Relaxed structures from a DFT study of Sr on Ga's site in GaN (P63mc)

They can include metastable forms and reference structures, such as a clean host or a free molecule. Learned potentials proposed many of the starting structures, and made any amorphous part.

A periodic cell (Ga77N78Sr, net moment 1 μB), relaxed in HSE06:
156
Lattice="11.1438 -2.7574 5.1846 -1.592 -8.2721 10.3692 6.3679 -5.5148 -10.3692" pbc="T T T"
N 7.98 -6.426 -8.423
Ga 6.421 -7.358 -7.768
N 12.749 -7.31 -5.861
N 6.373 -7.353 -5.818
N 9.551 -7.324 -5.848
N 4.777 -4.594 -5.822
Ga 6.356 -9.195 -5.179
Ga 9.48 -9.155 -5.207
Ga 4.785 -6.429 -5.171
Ga 7.959 -6.42 -5.177
Ga 11.143 -6.434 -5.191
N 13.191 -8.936 -3.401
N 9.276 -9.042 -3.33
N 6.293 -9.188 -3.232
N 15.998 -9.174 -3.241
N 11.148 -6.457 -3.229
N 4.768 -6.429 -3.225
N 7.918 -6.375 -3.229
N 3.172 -3.692 -3.225
N 6.351 -3.669 -3.229
Sr 11.268 -10.033 -2.697
Ga 4.741 -10.114 -2.591
Ga 7.896 -10.093 -2.6
Ga 14.486 -10.14 -2.562
Ga 6.358 -7.352 -2.596
Ga 9.485 -7.316 -2.596
Ga 15.951 -7.336 -2.588
Ga 12.796 -7.212 -2.562
Ga 4.771 -4.594 -2.586
Ga 7.941 -4.566 -2.583
N 6.37 -12.867 -0.641
N 4.77 -10.112 -0.638
N 7.952 -10.108 -0.638
N 14.33 -10.108 -0.633
N 3.195 -7.35 -0.621
N 6.365 -7.352 -0.638
N 9.548 -7.354 -0.639
N 12.739 -7.359 -0.634
N 4.777 -4.593 -0.631
N 7.956 -4.587 -0.629
N 11.148 -4.606 -0.64
N 3.183 -1.847 -0.633
N 11.143 -10.112 -0.36
Ga 11.136 -11.962 0.046
Ga 14.316 -11.956 0.005
Ga 4.784 -11.946 -0.002
Ga 7.964 -11.944 -0.004
Ga 3.19 -9.187 0.004
Ga 6.364 -9.193 -0.003
Ga 9.537 -9.191 0.048
Ga 4.782 -6.427 0.01
Ga 7.959 -6.434 -0.008
Ga 11.135 -6.442 0.006
Ga 14.334 -6.432 0.013
Ga 3.188 -3.679 0.015
Ga 6.364 -3.672 0.007
Ga 1.6 -0.916 -0.006
Ga 12.741 -9.192 0.076
N 9.553 -14.702 1.941
N 6.366 -9.192 1.949
N 1.588 -6.438 1.94
N 7.964 -6.435 1.941
N 9.562 -3.677 1.944
N 11.135 -11.98 2
N 4.792 -11.937 1.952
N 7.963 -11.946 1.955
N 14.303 -11.943 1.956
N 3.199 -9.177 1.952
N 9.524 -9.178 2.002
N 12.755 -9.182 2.014
N 4.783 -6.422 1.969
N 11.143 -6.44 1.959
N 3.189 -3.681 1.973
N 6.367 -3.674 1.973
Ga 6.378 -12.861 2.592
Ga 9.542 -12.873 2.607
Ga 12.73 -12.871 2.603
Ga 4.782 -10.101 2.596
Ga 7.95 -10.112 2.607
Ga 11.135 -10.116 2.567
Ga 14.335 -10.112 2.615
Ga 6.379 -7.358 2.579
Ga 12.733 -7.351 2.618
Ga 3.181 -7.344 2.579
Ga 9.548 -7.349 2.607
Ga 1.583 -4.606 2.578
Ga 4.776 -4.594 2.623
Ga 7.979 -4.603 2.556
Ga 11.147 -4.6 2.586
Ga 3.196 -1.83 2.58
Ga 6.374 -1.814 2.558
N 14.334 -15.625 4.543
N 6.363 -12.859 4.544
N 1.589 -10.114 4.546
N 4.774 -10.104 4.549
N 11.143 -10.112 4.539
N 3.161 -7.363 4.517
N 6.394 -7.368 4.52
N 1.564 -4.608 4.516
N 8.004 -4.607 4.507
N 11.159 -4.597 4.539
N 9.548 -12.87 4.56
N 12.744 -12.857 4.553
N 7.96 -10.119 4.556
N 9.557 -7.349 4.559
N 12.738 -7.347 4.566
N 4.788 -4.587 4.626
Ga 6.438 -3.637 5.034
Ga 12.755 -14.686 5.173
Ga 7.957 -11.953 5.192
Ga 4.776 -11.941 5.189
Ga 11.143 -11.944 5.179
Ga 3.179 -9.192 5.193
Ga 6.373 -9.2 5.192
Ga 9.555 -9.196 5.177
Ga 12.731 -9.196 5.174
Ga 4.775 -6.51 5.163
Ga 1.589 -6.434 5.182
Ga 7.961 -6.438 5.177
Ga 11.145 -6.43 5.188
Ga 9.581 -3.674 5.17
N 4.772 -6.74 7.041
N 12.791 -14.65 7.13
N 7.967 -11.969 7.144
N 11.144 -11.95 7.138
N 6.399 -9.257 7.14
N 3.147 -9.245 7.14
N 9.557 -9.195 7.135
N 1.587 -6.433 7.136
N 7.949 -6.43 7.139
N 11.14 -6.43 7.139
Ga 9.553 -12.873 7.776
Ga 12.756 -12.822 7.782
Ga 1.573 -10.134 7.783
Ga 4.767 -10.109 7.774
Ga 7.982 -10.137 7.779
Ga 11.145 -10.11 7.775
Ga -0.001 -7.353 7.773
Ga 3.166 -7.406 7.768
Ga 6.367 -7.429 7.774
Ga 9.554 -7.365 7.775
N 4.777 -10.11 9.733
N 7.968 -10.116 9.73
N 11.14 -10.115 9.729
N 3.18 -7.356 9.729
N 6.364 -7.358 9.731
N 9.54 -7.353 9.726
Ga 7.966 -11.951 10.362
Ga 11.143 -11.951 10.37
Ga 3.182 -9.188 10.359
Ga 6.375 -9.194 10.362
Ga 9.553 -9.192 10.369
N 11.139 -11.952 12.322
N 6.382 -9.19 12.315
N 9.548 -9.194 12.322
Ga 7.964 -10.115 12.955

A periodic cell (Ga77N78Sr, charge +1, net moment 2 μB), relaxed in HSE06:
156
Lattice="11.1438 -2.7574 5.1846 -1.592 -8.2721 10.3692 6.3679 -5.5148 -10.3692" pbc="T T T"
N 7.968 -6.422 -8.426
Ga 6.406 -7.355 -7.776
N 9.545 -7.313 -5.856
N 12.746 -7.312 -5.858
N 6.367 -7.35 -5.823
N 4.775 -4.593 -5.823
Ga 6.342 -9.19 -5.199
Ga 4.779 -6.425 -5.173
Ga 7.946 -6.409 -5.196
Ga 11.146 -6.427 -5.201
N 9.146 -8.962 -3.382
N 13.141 -8.963 -3.38
N 6.311 -9.177 -3.242
N 15.973 -9.175 -3.241
N 11.148 -6.461 -3.233
N 4.766 -6.427 -3.226
N 7.913 -6.385 -3.239
N 3.172 -3.691 -3.224
N 6.35 -3.672 -3.231
Sr 11.144 -9.988 -2.735
Ga 7.821 -10.151 -2.559
Ga 14.464 -10.15 -2.556
Ga 4.734 -10.117 -2.59
Ga 6.343 -7.341 -2.586
Ga 15.946 -7.337 -2.589
Ga 9.495 -7.215 -2.557
Ga 12.799 -7.218 -2.553
Ga 4.767 -4.592 -2.583
Ga 7.938 -4.555 -2.583
N 6.371 -12.865 -0.644
N 4.776 -10.11 -0.641
N 7.957 -10.11 -0.633
N 14.329 -10.11 -0.629
N 3.194 -7.35 -0.624
N 6.366 -7.352 -0.636
N 9.551 -7.355 -0.635
N 12.738 -7.357 -0.63
N 4.776 -4.593 -0.628
N 7.957 -4.592 -0.631
N 11.147 -4.607 -0.642
N 3.182 -1.845 -0.63
N 11.143 -10.109 -0.406
Ga 7.965 -11.956 0.006
Ga 11.14 -11.958 0.037
Ga 14.314 -11.957 0.005
Ga 4.782 -11.946 -0.003
Ga 3.19 -9.186 0.002
Ga 6.36 -9.19 0.008
Ga 4.777 -6.427 0.011
Ga 7.952 -6.431 0.004
Ga 11.145 -6.437 0.018
Ga 14.335 -6.431 0.015
Ga 3.186 -3.678 0.012
Ga 6.363 -3.673 0.007
Ga 1.595 -0.915 -0.01
Ga 9.545 -9.194 0.062
Ga 12.739 -9.194 0.065
N 9.554 -14.698 1.94
N 1.587 -6.441 1.941
N 7.964 -6.436 1.945
N 9.561 -3.676 1.944
N 11.138 -11.972 1.992
N 4.787 -11.937 1.95
N 7.963 -11.945 1.957
N 14.311 -11.942 1.956
N 3.198 -9.178 1.95
N 6.367 -9.192 1.952
N 9.528 -9.18 2.001
N 12.75 -9.183 2.005
N 4.782 -6.423 1.972
N 11.142 -6.44 1.963
N 3.185 -3.678 1.98
N 6.367 -3.674 1.975
Ga 6.373 -12.856 2.589
Ga 9.547 -12.868 2.603
Ga 12.731 -12.87 2.6
Ga 4.78 -10.102 2.597
Ga 7.95 -10.112 2.61
Ga 11.138 -10.116 2.577
Ga 14.33 -10.11 2.613
Ga 6.379 -7.358 2.584
Ga 12.733 -7.353 2.618
Ga 3.181 -7.347 2.579
Ga 9.548 -7.349 2.611
Ga 1.572 -4.609 2.558
Ga 4.779 -4.596 2.607
Ga 7.979 -4.602 2.56
Ga 11.145 -4.6 2.588
Ga 3.191 -1.817 2.559
Ga 6.374 -1.813 2.557
N 14.333 -15.624 4.542
N 6.362 -12.854 4.542
N 1.588 -10.114 4.545
N 4.773 -10.103 4.548
N 11.143 -10.112 4.542
N 3.162 -7.362 4.521
N 6.39 -7.366 4.524
N 1.554 -4.608 4.51
N 7.995 -4.607 4.511
N 11.153 -4.596 4.54
N 9.549 -12.868 4.558
N 12.744 -12.857 4.55
N 7.959 -10.117 4.557
N 9.554 -7.35 4.559
N 12.737 -7.348 4.567
N 4.777 -4.583 4.637
Ga 3.113 -3.637 5.038
Ga 6.438 -3.635 5.04
Ga 12.755 -14.685 5.171
Ga 4.772 -11.938 5.186
Ga 7.958 -11.949 5.189
Ga 11.146 -11.943 5.178
Ga 3.177 -9.196 5.191
Ga 6.373 -9.2 5.193
Ga 9.554 -9.196 5.179
Ga 12.731 -9.197 5.174
Ga 4.776 -6.519 5.168
Ga 1.586 -6.441 5.174
Ga 7.961 -6.439 5.18
Ga 11.142 -6.43 5.184
Ga 9.575 -3.673 5.169
N 12.784 -14.656 7.128
N 7.965 -11.971 7.143
N 11.146 -11.952 7.136
N 3.15 -9.242 7.14
N 6.393 -9.249 7.141
N 9.555 -9.198 7.136
N 4.775 -6.701 7.057
N 1.595 -6.435 7.134
N 7.949 -6.435 7.139
N 11.133 -6.429 7.136
Ga 9.56 -12.859 7.778
Ga 12.756 -12.826 7.781
Ga 1.575 -10.134 7.785
Ga 4.769 -10.111 7.775
Ga 7.977 -10.133 7.778
Ga 11.144 -10.112 7.774
Ga -0.006 -7.366 7.774
Ga 3.176 -7.415 7.776
Ga 6.369 -7.419 7.779
Ga 9.55 -7.368 7.772
N 4.778 -10.112 9.733
N 7.966 -10.118 9.729
N 11.14 -10.115 9.729
N 3.181 -7.355 9.73
N 6.364 -7.359 9.733
N 9.538 -7.356 9.725
Ga 7.966 -11.95 10.363
Ga 11.144 -11.952 10.369
Ga 3.184 -9.19 10.359
Ga 6.374 -9.195 10.362
Ga 9.55 -9.195 10.366
N 11.14 -11.955 12.321
N 6.381 -9.19 12.315
N 9.553 -9.192 12.32
Ga 7.964 -10.114 12.954

A periodic cell (Ga77N78Sr, net moment 1 μB), relaxed in HSE06:
156
Lattice="11.1438 -2.7574 5.1846 -1.592 -8.2721 10.3692 6.3679 -5.5148 -10.3692" pbc="T T T"
N 7.979 -6.422 -8.427
Ga 6.404 -7.35 -7.779
N 9.548 -7.31 -5.861
N 12.745 -7.322 -5.852
N 6.376 -7.35 -5.822
N 4.779 -4.591 -5.826
Ga 6.342 -9.188 -5.203
Ga 4.777 -6.428 -5.187
Ga 7.951 -6.409 -5.198
Ga 11.155 -6.433 -5.193
N 9.103 -8.934 -3.404
N 13.016 -9.04 -3.331
N 6.292 -9.174 -3.244
N 15.995 -9.184 -3.233
N 11.154 -6.455 -3.231
N 4.767 -6.425 -3.231
N 7.912 -6.377 -3.24
N 3.173 -3.69 -3.229
N 6.353 -3.668 -3.235
Sr 11.025 -10.029 -2.697
Ga 4.724 -10.116 -2.592
Ga 7.805 -10.138 -2.568
Ga 14.394 -10.092 -2.599
Ga 6.343 -7.336 -2.592
Ga 12.813 -7.316 -2.595
Ga 15.936 -7.347 -2.6
Ga 9.503 -7.207 -2.567
Ga 4.768 -4.59 -2.591
Ga 7.942 -4.55 -2.587
N 6.374 -12.863 -0.645
N 4.776 -10.11 -0.642
N 7.961 -10.107 -0.64
N 14.337 -10.107 -0.636
N 3.197 -7.351 -0.626
N 6.369 -7.351 -0.639
N 9.554 -7.354 -0.639
N 12.744 -7.355 -0.636
N 4.779 -4.592 -0.634
N 7.959 -4.59 -0.636
N 11.149 -4.605 -0.641
N 3.185 -1.844 -0.632
N 11.146 -10.111 -0.36
Ga 7.969 -11.954 0.003
Ga 11.148 -11.961 0.045
Ga 4.78 -11.948 -0.001
Ga 14.316 -11.945 -0.007
Ga 3.189 -9.188 0.004
Ga 6.361 -9.188 0.005
Ga 4.779 -6.425 0.01
Ga 7.957 -6.429 0.001
Ga 11.158 -6.441 0.005
Ga 14.331 -6.433 0.001
Ga 3.19 -3.678 0.012
Ga 6.366 -3.672 0.006
Ga 1.596 -0.915 -0.009
Ga 9.548 -9.189 0.071
Ga 12.75 -9.19 0.05
N 9.562 -14.701 1.939
N 6.369 -9.192 1.949
N 1.592 -6.44 1.937
N 7.966 -6.431 1.942
N 9.559 -3.677 1.944
N 11.139 -11.978 1.999
N 4.789 -11.936 1.95
N 7.967 -11.944 1.955
N 14.305 -11.942 1.952
N 3.202 -9.174 1.951
N 9.525 -9.175 2.008
N 12.755 -9.18 2.005
N 4.787 -6.42 1.967
N 11.144 -6.438 1.958
N 3.191 -3.678 1.975
N 6.369 -3.674 1.965
Ga 6.373 -12.857 2.586
Ga 9.548 -12.873 2.607
Ga 12.731 -12.876 2.605
Ga 4.779 -10.102 2.594
Ga 7.951 -10.112 2.613
Ga 11.143 -10.115 2.566
Ga 14.331 -10.109 2.607
Ga 6.383 -7.356 2.581
Ga 12.735 -7.353 2.612
Ga 3.186 -7.345 2.577
Ga 9.549 -7.342 2.613
Ga 1.576 -4.607 2.555
Ga 4.788 -4.592 2.622
Ga 7.972 -4.597 2.577
Ga 11.143 -4.599 2.589
Ga 3.197 -1.816 2.558
Ga 6.378 -1.825 2.576
N 14.334 -15.625 4.544
N 6.366 -12.851 4.541
N 1.591 -10.109 4.546
N 4.777 -10.1 4.547
N 11.145 -10.112 4.537
N 3.164 -7.362 4.518
N 6.395 -7.366 4.518
N 1.552 -4.608 4.505
N 7.99 -4.606 4.514
N 11.154 -4.593 4.538
N 9.55 -12.868 4.559
N 12.747 -12.861 4.553
N 7.962 -10.117 4.558
N 9.557 -7.348 4.559
N 12.74 -7.346 4.564
N 4.771 -4.585 4.624
Ga 3.119 -3.638 5.031
Ga 12.748 -14.696 5.189
Ga 4.772 -11.938 5.181
Ga 7.962 -11.95 5.191
Ga 11.149 -11.944 5.177
Ga 3.179 -9.193 5.188
Ga 6.375 -9.195 5.195
Ga 9.559 -9.193 5.178
Ga 12.733 -9.196 5.169
Ga 4.782 -6.507 5.162
Ga 1.591 -6.438 5.17
Ga 7.962 -6.43 5.187
Ga 11.144 -6.426 5.185
Ga 9.565 -3.677 5.188
Ga 6.443 -3.636 5.161
N 4.782 -6.737 7.04
N 12.783 -14.645 7.137
N 7.973 -11.97 7.144
N 11.151 -11.946 7.136
N 6.402 -9.251 7.142
N 3.149 -9.249 7.137
N 9.561 -9.193 7.135
N 1.6 -6.429 7.133
N 7.96 -6.432 7.14
N 11.143 -6.429 7.134
Ga 9.572 -12.871 7.775
Ga 12.757 -12.836 7.779
Ga 1.574 -10.137 7.782
Ga 4.775 -10.107 7.771
Ga 7.985 -10.132 7.777
Ga 11.147 -10.109 7.772
Ga -0.003 -7.363 7.773
Ga 3.183 -7.423 7.769
Ga 6.383 -7.409 7.77
Ga 9.548 -7.353 7.768
N 4.781 -10.111 9.729
N 7.969 -10.118 9.73
N 11.142 -10.113 9.729
N 3.186 -7.354 9.727
N 6.367 -7.36 9.731
N 9.539 -7.356 9.724
Ga 7.968 -11.951 10.365
Ga 11.146 -11.951 10.367
Ga 3.189 -9.19 10.359
Ga 6.377 -9.194 10.363
Ga 9.552 -9.192 10.365
N 11.141 -11.952 12.321
N 6.382 -9.194 12.316
N 9.553 -9.192 12.321
Ga 7.963 -10.117 12.96

A periodic cell (Ga77N78Sr, charge -1), relaxed in HSE06:
156
Lattice="11.1438 -2.7574 5.1846 -1.592 -8.2721 10.3692 6.3679 -5.5148 -10.3692" pbc="T T T"
N 7.988 -6.425 -8.425
Ga 6.417 -7.353 -7.769
N 9.556 -7.318 -5.857
N 12.747 -7.317 -5.859
N 6.382 -7.352 -5.816
N 4.78 -4.593 -5.825
Ga 6.36 -9.193 -5.183
Ga 9.491 -9.155 -5.221
Ga 4.784 -6.432 -5.184
Ga 7.966 -6.422 -5.177
Ga 11.151 -6.439 -5.184
N 9.23 -9.006 -3.36
N 13.068 -9.007 -3.36
N 6.28 -9.185 -3.234
N 16.014 -9.184 -3.232
N 4.771 -6.427 -3.23
N 7.918 -6.362 -3.229
N 11.154 -6.45 -3.228
N 3.173 -3.692 -3.231
N 6.353 -3.665 -3.234
Ga 4.733 -10.113 -2.592
Ga 7.885 -10.08 -2.61
Sr 11.149 -10.103 -2.635
Ga 14.41 -10.081 -2.605
Ga 6.362 -7.346 -2.603
Ga 9.496 -7.305 -2.608
Ga 12.807 -7.308 -2.604
Ga 15.937 -7.345 -2.6
Ga 4.772 -4.593 -2.594
Ga 7.945 -4.559 -2.587
N 6.373 -12.864 -0.642
N 4.772 -10.113 -0.639
N 7.959 -10.105 -0.643
N 14.336 -10.104 -0.638
N 3.199 -7.351 -0.623
N 6.37 -7.35 -0.642
N 9.552 -7.352 -0.643
N 12.744 -7.356 -0.638
N 4.78 -4.591 -0.638
N 7.959 -4.583 -0.633
N 11.15 -4.602 -0.64
N 3.185 -1.845 -0.635
N 11.145 -10.11 -0.288
Ga 4.781 -11.948 0
Ga 7.969 -11.942 -0.007
Ga 14.319 -11.944 -0.006
Ga 3.19 -9.189 0.007
Ga 6.366 -9.192 -0.007
Ga 4.785 -6.426 0.007
Ga 7.965 -6.43 -0.012
Ga 11.148 -6.445 -0.005
Ga 14.33 -6.433 -0.001
Ga 3.192 -3.678 0.013
Ga 6.366 -3.67 0.005
Ga 1.599 -0.915 -0.006
Ga 11.143 -11.967 0.062
Ga 9.537 -9.182 0.063
Ga 12.754 -9.184 0.067
N 9.56 -14.703 1.937
N 6.368 -9.193 1.945
N 1.593 -6.436 1.934
N 7.966 -6.429 1.936
N 9.56 -3.677 1.944
N 11.137 -11.988 2.012
N 4.793 -11.937 1.953
N 7.967 -11.945 1.953
N 14.299 -11.944 1.953
N 3.203 -9.171 1.952
N 9.519 -9.171 2.014
N 12.763 -9.178 2.018
N 4.788 -6.419 1.963
N 11.144 -6.438 1.956
N 3.194 -3.68 1.967
N 6.368 -3.673 1.961
Ga 6.378 -12.862 2.59
Ga 9.543 -12.878 2.613
Ga 12.733 -12.878 2.61
Ga 4.781 -10.102 2.593
Ga 7.95 -10.112 2.611
Ga 11.14 -10.114 2.553
Ga 14.339 -10.111 2.611
Ga 6.384 -7.356 2.574
Ga 3.186 -7.341 2.574
Ga 9.548 -7.34 2.611
Ga 12.734 -7.35 2.614
Ga 1.587 -4.604 2.573
Ga 4.785 -4.59 2.633
Ga 7.971 -4.598 2.572
Ga 11.144 -4.598 2.588
Ga 3.201 -1.828 2.576
Ga 6.376 -1.823 2.574
N 14.334 -15.626 4.546
N 6.367 -12.857 4.543
N 1.591 -10.108 4.547
N 4.777 -10.102 4.547
N 11.146 -10.111 4.533
N 3.161 -7.364 4.51
N 6.401 -7.37 4.511
N 1.563 -4.609 4.509
N 7.997 -4.607 4.508
N 11.157 -4.593 4.538
N 9.55 -12.869 4.562
N 12.747 -12.862 4.557
N 7.962 -10.119 4.559
N 9.56 -7.346 4.56
N 12.741 -7.344 4.564
N 4.782 -4.591 4.61
Ga 4.782 -6.501 5.15
Ga 6.438 -3.638 5.149
Ga 12.746 -14.698 5.193
Ga 7.961 -11.953 5.195
Ga 4.776 -11.942 5.183
Ga 11.147 -11.944 5.178
Ga 3.181 -9.189 5.189
Ga 6.376 -9.195 5.193
Ga 9.56 -9.193 5.175
Ga 12.733 -9.195 5.168
Ga 1.594 -6.431 5.176
Ga 7.962 -6.429 5.183
Ga 11.147 -6.425 5.189
Ga 9.567 -3.678 5.188
N 4.779 -6.798 7.011
N 12.79 -14.635 7.14
N 7.976 -11.968 7.146
N 11.149 -11.942 7.137
N 3.143 -9.256 7.137
N 6.409 -9.264 7.141
N 9.563 -9.189 7.134
N 1.594 -6.429 7.135
N 7.958 -6.429 7.14
N 11.148 -6.429 7.137
Ga 9.566 -12.883 7.774
Ga 12.756 -12.829 7.78
Ga 1.571 -10.138 7.78
Ga 4.772 -10.106 7.768
Ga 7.992 -10.137 7.777
Ga 11.15 -10.106 7.773
Ga 3.171 -7.421 7.759
Ga 6.383 -7.426 7.763
Ga 0.003 -7.35 7.772
Ga 9.552 -7.349 7.772
N 4.78 -10.107 9.728
N 7.971 -10.115 9.73
N 11.142 -10.112 9.729
N 3.186 -7.352 9.724
N 6.365 -7.356 9.728
N 9.543 -7.352 9.726
Ga 7.969 -11.95 10.364
Ga 11.145 -11.949 10.368
Ga 3.186 -9.187 10.358
Ga 6.378 -9.192 10.362
Ga 9.555 -9.188 10.368
N 11.139 -11.949 12.323
N 6.383 -9.194 12.314
N 9.548 -9.194 12.323
Ga 7.963 -10.117 12.961
